Relaxed crystal structures

NdP5 (P21/m), relaxed in r2SCAN:
{"group": "P2_1/m", "cell": {"a": 5.059, "b": 9.578, "c": 5.467, "beta": 102.22}, "sites": [["Nd", "2e", 0.0086, 0.25, 0.3495], ["P", "2e", 0.293, 0.25, 0.9019], ["P", "4f", 0.2948, 0.5303, 0.4013], ["P", "4f", 0.3857, 0.59, 0.0479]]}

TcP3 (P21/m), relaxed in r2SCAN:
{"group": "P2_1/m", "cell": {"a": 5.058, "b": 3.187, "c": 7.591, "beta": 102.86}, "sites": [["Tc", "2e", 0.0491, 0.25, 0.1784], ["P", "2e", 0.3692, 0.75, 0.0761], ["P", "2e", 0.7752, 0.75, 0.2755], ["P", "2e", 0.3433, 0.25, 0.4624]]}

TcAsP3 (P-1), relaxed in r2SCAN:
{"group": "P-1", "cell": {"a": 5.326, "b": 6.208, "c": 6.061, "alpha": 72.81, "beta": 87.05, "gamma": 116.5}, "sites": [["Tc", "2i", 0.781, 0.7939, 0.2235], ["P", "2i", 0.2523, 0.1232, 0.175], ["P", "2i", 0.3077, 0.4114, 0.3471], ["As", "2i", 0.942, 0.4819, 0.2058], ["P", "2i", 0.5885, 0.0442, 0.3084]]}

Cu2AsP3 (P-1), relaxed in r2SCAN:
{"group": "P-1", "cell": {"a": 5.826, "b": 4.895, "c": 7.64, "alpha": 90.04, "beta": 112.61, "gamma": 89.35}, "sites": [["Cu", "2i", 0.1277, 0.4938, 0.407], ["Cu", "2i", 0.8486, 0.9595, 0.0733], ["P", "2i", 0.2372, 0.7723, 0.7073], ["P", "2i", 0.7581, 0.2823, 0.8088], ["As", "2i", 0.3914, 0.1279, 0.5799], ["P", "2i", 0.5901, 0.6179, 0.9207]]}

TcAsP3 (P-1), relaxed in r2SCAN:
{"group": "P-1", "cell": {"a": 5.324, "b": 6.201, "c": 6.17, "alpha": 76.09, "beta": 112.36, "gamma": 116.84}, "sites": [["Tc", "2i", 0.9227, 0.846, 0.2119], ["P", "2i", 0.3642, 0.1731, 0.1854], ["As", "2i", 0.8248, 0.1542, 0.3394], ["P", "2i", 0.0535, 0.5487, 0.1781], ["P", "2i", 0.4963, 0.5369, 0.3111]]}
